Relaxed point defects in LaPd2Al3 (P6/mmm)

Each is one defect in a periodic cell, named by the atoms that it adds and removes. Nearby atoms may have rearranged, and its site needn't be the most stable one. Unless it was free, the lattice is the bulk crystal's, which may come from another functional.

One Pd vacancy (Al27La9Pd17), relaxed in r2SCAN:
53
Lattice="-8.248 -4.762 0 8.248 -4.762 0 0 0 12.7739" pbc="T T T"
La 0 -9.43 0
La -2.668 -4.809 0
La 2.668 -4.809 0
Pd -5.473 -3.189 0
Pd 5.473 -3.189 0
Pd 0 -3.145 0
Pd -2.749 -1.587 0
Pd 2.749 -1.587 0
Al -1.377 -7.145 2.133
Al 1.377 -7.145 2.133
Al -5.482 -4.763 2.118
Al 0 -4.759 2.133
Al 5.482 -4.763 2.118
Al -4.115 -2.395 2.118
Al -1.367 -2.366 2.118
Al 1.367 -2.366 2.118
Al 4.115 -2.395 2.118
La 0 -9.52 4.249
La -2.746 -4.764 4.249
La 2.746 -4.764 4.249
Pd 0 -6.349 4.278
Pd -5.491 -3.179 4.252
Pd 0 -3.165 4.252
Pd 5.491 -3.179 4.252
Pd -2.749 -1.587 4.252
Pd 2.749 -1.587 4.252
Al -1.382 -7.147 6.387
Al 1.382 -7.147 6.387
Al -5.498 -4.763 6.387
Al 0 -4.753 6.387
Al 5.498 -4.763 6.387
Al -4.123 -2.381 6.387
Al -1.375 -2.38 6.387
Al 1.375 -2.38 6.387
Al 4.123 -2.381 6.387
La 0 -9.52 8.525
Pd 0 -6.349 8.496
La -2.746 -4.764 8.525
La 2.746 -4.764 8.525
Pd -5.491 -3.179 8.522
Pd 0 -3.165 8.522
Pd 5.491 -3.179 8.522
Pd -2.749 -1.587 8.522
Pd 2.749 -1.587 8.522
Al -1.377 -7.145 10.641
Al 1.377 -7.145 10.641
Al 0 -4.759 10.641
Al -5.482 -4.763 10.656
Al 5.482 -4.763 10.656
Al -4.115 -2.395 10.656
Al -1.367 -2.366 10.656
Al 1.367 -2.366 10.656
Al 4.115 -2.395 10.656
